Relaxed structures: I4/mcm Fe2B(001) on I41/a ZrGeO4(001)

1 cell of Fe2B(001) on 1 of ZrGeO4(001), with [100] along [100]; the film is strained by −4.2% and −4.2% in the plane and +4.6% along its normal. The learned potential PET-MAD placed the film on the substrate, for up to three pairs of terminations. DFT then relaxed up to 6 Å on each side of the interface, with the rest of the substrate held and the rest of the film rigid, and the same atoms of each slab alone.

The strained slab of I4/mcm Fe2B(001) alone (12 B and 24 Fe atoms), relaxed in r2SCAN+rVV10:
36
Lattice="4.8685 0 0 0 4.8685 0 0 0 25.6" pbc="T T F"
Fe 2.416 1.036 6.763
Fe 4.852 1.742 6.763
Fe 3.123 3.469 6.763
Fe 0.689 4.176 6.763
B 3.987 0.172 7.884
B 1.553 2.606 7.885
Fe 0.738 0.987 8.968
Fe 3.172 1.791 8.968
Fe 4.802 3.422 8.967
Fe 2.368 4.226 8.968
B 3.987 0.172 10.059
B 1.553 2.606 10.059
Fe 2.369 0.989 11.158
Fe 4.804 1.79 11.158
Fe 3.171 3.423 11.158
Fe 0.737 4.224 11.158
B 3.987 0.172 12.248
B 1.553 2.606 12.248
Fe 0.74 0.985 13.352
Fe 3.174 1.793 13.352
Fe 4.8 3.42 13.352
Fe 2.366 4.227 13.352
B 3.987 0.172 14.457
B 1.553 2.606 14.457
Fe 2.366 0.985 15.563
Fe 4.8 1.793 15.563
Fe 3.174 3.42 15.563
Fe 0.74 4.227 15.563
B 3.987 0.172 16.668
B 1.553 2.606 16.668
Fe 0.74 0.985 17.773
Fe 3.174 1.793 17.773
Fe 4.8 3.42 17.773
Fe 2.366 4.227 17.773
B 3.987 0.172 18.878
B 1.553 2.606 18.878

The interface (12 B, 24 Fe, 7 Ge, 28 O and 7 Zr atoms), relaxed in r2SCAN+rVV10:
78
Lattice="4.8685 0 0 0 4.8685 0 0 0 44.8" pbc="T T F"
O 1.043 1.234 6.586
O 3.822 3.633 6.586
Ge 0 4.867 7.32
Zr 2.433 2.433 7.547
O 3.622 0.885 8.258
O 1.246 3.982 8.257
O 1.318 1.591 9.287
O 3.55 3.276 9.287
Ge 0 2.434 10.112
Zr 2.434 4.867 10.102
O 4.026 1.128 10.963
O 0.843 3.741 10.962
O 1.594 1.137 11.885
O 3.275 3.732 11.885
Zr 0 0 12.753
Ge 2.434 2.434 12.753
O 3.732 1.594 13.621
O 1.137 3.275 13.621
O 1.137 0.84 14.523
O 3.732 4.028 14.523
Ge 2.434 0 15.391
Zr 0 2.434 15.391
O 3.275 1.297 16.259
O 1.594 3.571 16.259
O 0.84 1.297 17.161
O 4.028 3.571 17.161
Ge 0 0 18.029
Zr 2.434 2.434 18.029
O 3.571 0.84 18.897
O 1.297 4.028 18.897
O 1.277 1.574 19.78
O 3.566 3.264 19.775
Ge 4.817 2.364 20.629
Zr 2.396 4.834 20.667
O 3.974 1.085 21.497
O 0.808 3.631 21.532
O 1.513 1.078 22.399
O 3.246 3.614 22.39
Zr 4.814 4.776 23.143
Ge 2.148 2.522 23.404
O 3.358 1.15 24.154
O 4.597 3.622 24.812
B 2.432 0.729 25.194
Fe 1.46 2.472 25.982
Fe 4.067 1.74 26.065
Fe 0.786 4.793 26.064
Fe 3.255 4.004 26.219
B 2.397 0.835 27.032
B 4.843 3.238 27.426
Fe 3.977 0.043 28.318
Fe 0.828 1.594 28.28
Fe 3.166 2.381 28.287
Fe 1.607 4.112 28.287
B 4.819 3.238 29.324
B 2.381 0.808 29.52
Fe 4.015 1.635 30.485
Fe 1.547 2.44 30.486
Fe 3.204 4.034 30.488
Fe 0.745 4.844 30.486
B 2.377 0.806 31.57
B 4.811 3.24 31.57
Fe 0.756 1.619 32.675
Fe 3.19 2.427 32.675
Fe 1.564 4.053 32.675
Fe 3.998 4.862 32.675
B 2.377 0.806 33.78
B 4.811 3.24 33.78
Fe 3.998 1.619 34.885
Fe 1.564 2.427 34.885
Fe 3.19 4.053 34.885
Fe 0.756 4.862 34.885
B 2.377 0.806 35.99
B 4.811 3.24 35.99
Fe 0.756 1.619 37.095
Fe 3.19 2.427 37.095
Fe 1.564 4.053 37.095
Fe 3.998 4.862 37.095
B 4.811 3.24 38.2

The strained slab of I4/mcm Fe2B(001) alone (12 B and 24 Fe atoms), relaxed in r2SCAN+rVV10:
36
Lattice="4.8685 0 0 0 4.8685 0 0 0 26.88" pbc="T T F"
B 2.343 0.76 7.183
Fe 3.974 1.653 7.945
Fe 1.45 2.391 7.945
Fe 3.235 3.997 7.945
Fe 0.711 4.736 7.945
B 2.343 0.76 9
B 4.777 3.194 9.178
Fe 0.749 1.554 10.16
Fe 3.137 2.354 10.16
Fe 1.549 4.035 10.16
Fe 3.937 4.834 10.16
B 4.777 3.194 11.179
B 2.343 0.76 11.333
Fe 3.973 1.587 12.349
Fe 1.516 2.389 12.349
Fe 3.171 3.999 12.349
Fe 0.714 4.801 12.349
B 2.344 0.76 13.44
B 4.778 3.194 13.44
Fe 0.723 1.573 14.545
Fe 3.157 2.381 14.545
Fe 1.531 4.007 14.545
Fe 3.965 4.815 14.545
B 2.344 0.76 15.65
B 4.778 3.194 15.65
Fe 3.965 1.573 16.755
Fe 1.531 2.381 16.755
Fe 3.157 4.007 16.755
Fe 0.723 4.815 16.755
B 2.344 0.76 17.86
B 4.778 3.194 17.86
Fe 0.723 1.573 18.965
Fe 3.157 2.381 18.965
Fe 1.531 4.007 18.965
Fe 3.965 4.815 18.965
B 4.778 3.194 20.07

The interface (12 B, 24 Fe, 7 Ge, 28 O and 7 Zr atoms), relaxed in r2SCAN+rVV10:
78
Lattice="4.8685 0 0 0 4.8685 0 0 0 44.8" pbc="T T F"
O 1.043 1.234 6.881
O 3.822 3.633 6.881
Ge 0 4.867 7.615
Zr 2.433 2.433 7.843
O 3.622 0.885 8.553
O 1.246 3.982 8.553
O 1.318 1.591 9.583
O 3.55 3.276 9.583
Ge 0 2.434 10.407
Zr 2.434 4.867 10.398
O 4.026 1.128 11.259
O 0.843 3.741 11.258
O 1.594 1.137 12.181
O 3.275 3.732 12.181
Zr 0 0 13.049
Ge 2.434 2.434 13.049
O 3.732 1.594 13.916
O 1.137 3.275 13.916
O 1.137 0.84 14.819
O 3.732 4.028 14.819
Ge 2.434 0 15.687
Zr 0 2.434 15.687
O 3.275 1.297 16.555
O 1.594 3.571 16.555
O 0.84 1.297 17.457
O 4.028 3.571 17.457
Ge 0 0 18.325
Zr 2.434 2.434 18.325
O 3.571 0.84 19.193
O 1.297 4.028 19.193
O 1.291 1.581 20.104
O 3.576 3.287 20.099
Ge 4.865 2.432 20.96
Zr 2.432 4.867 20.966
O 3.971 1.19 21.843
O 0.893 3.672 21.845
O 3.325 3.773 22.745
O 1.56 1.091 22.785
Ge 2.454 2.433 23.484
Zr 4.864 4.854 23.664
O 3.73 1.604 24.383
O 1.221 3.311 24.393
B 3.673 1.341 25.85
B 1.265 3.614 25.851
Fe 4.536 4.561 26.693
Fe 2.093 0.418 26.82
Fe 0.435 2.066 26.938
Fe 2.853 2.884 26.919
B 3.653 1.249 27.978
B 1.208 3.711 27.962
Fe 0.396 0.439 29.022
Fe 4.453 2.897 29.05
Fe 2.829 4.513 29.037
Fe 2.02 2.073 29.06
B 3.655 1.264 30.12
B 1.217 3.702 30.135
Fe 2.033 0.454 31.221
Fe 0.407 2.08 31.221
Fe 2.841 2.888 31.221
Fe 4.467 4.515 31.221
B 3.654 1.267 32.327
B 1.22 3.702 32.327
Fe 0.407 0.454 33.431
Fe 2.033 2.08 33.431
Fe 4.467 2.888 33.431
Fe 2.841 4.515 33.431
B 3.654 1.267 34.537
B 1.22 3.702 34.537
Fe 2.033 0.454 35.642
Fe 0.407 2.08 35.642
Fe 2.841 2.888 35.642
Fe 4.467 4.515 35.642
B 3.654 1.267 36.747
B 1.22 3.702 36.747
Fe 0.407 0.454 37.852
Fe 2.033 2.08 37.852
Fe 4.467 2.888 37.852
Fe 2.841 4.515 37.852

The strained slab of I4/mcm Fe2B(001) alone (12 B and 24 Fe atoms), relaxed in r2SCAN+rVV10:
36
Lattice="4.8685 0 0 0 4.8685 0 0 0 25.6" pbc="T T F"
B 3.626 1.271 7.091
B 1.191 3.705 7.091
Fe 2.013 0.449 7.846
Fe 0.37 2.092 7.846
Fe 2.804 2.884 7.846
Fe 4.447 4.526 7.846
B 3.626 1.271 8.991
B 1.191 3.705 8.991
Fe 0.376 0.455 10.054
Fe 2.007 2.086 10.054
Fe 4.441 2.889 10.054
Fe 2.81 4.521 10.054
B 3.626 1.271 11.156
B 1.191 3.705 11.156
Fe 2.005 0.458 12.248
Fe 0.378 2.084 12.248
Fe 2.812 2.892 12.248
Fe 4.439 4.518 12.248
B 3.626 1.271 13.352
B 1.191 3.705 13.352
Fe 0.378 0.458 14.457
Fe 2.005 2.084 14.457
Fe 4.439 2.892 14.457
Fe 2.812 4.518 14.457
B 3.626 1.271 15.563
B 1.191 3.705 15.563
Fe 2.005 0.458 16.668
Fe 0.378 2.084 16.668
Fe 2.812 2.892 16.668
Fe 4.439 4.518 16.668
B 3.626 1.271 17.773
B 1.191 3.705 17.773
Fe 0.378 0.458 18.878
Fe 2.005 2.084 18.878
Fe 4.439 2.892 18.878
Fe 2.812 4.518 18.878
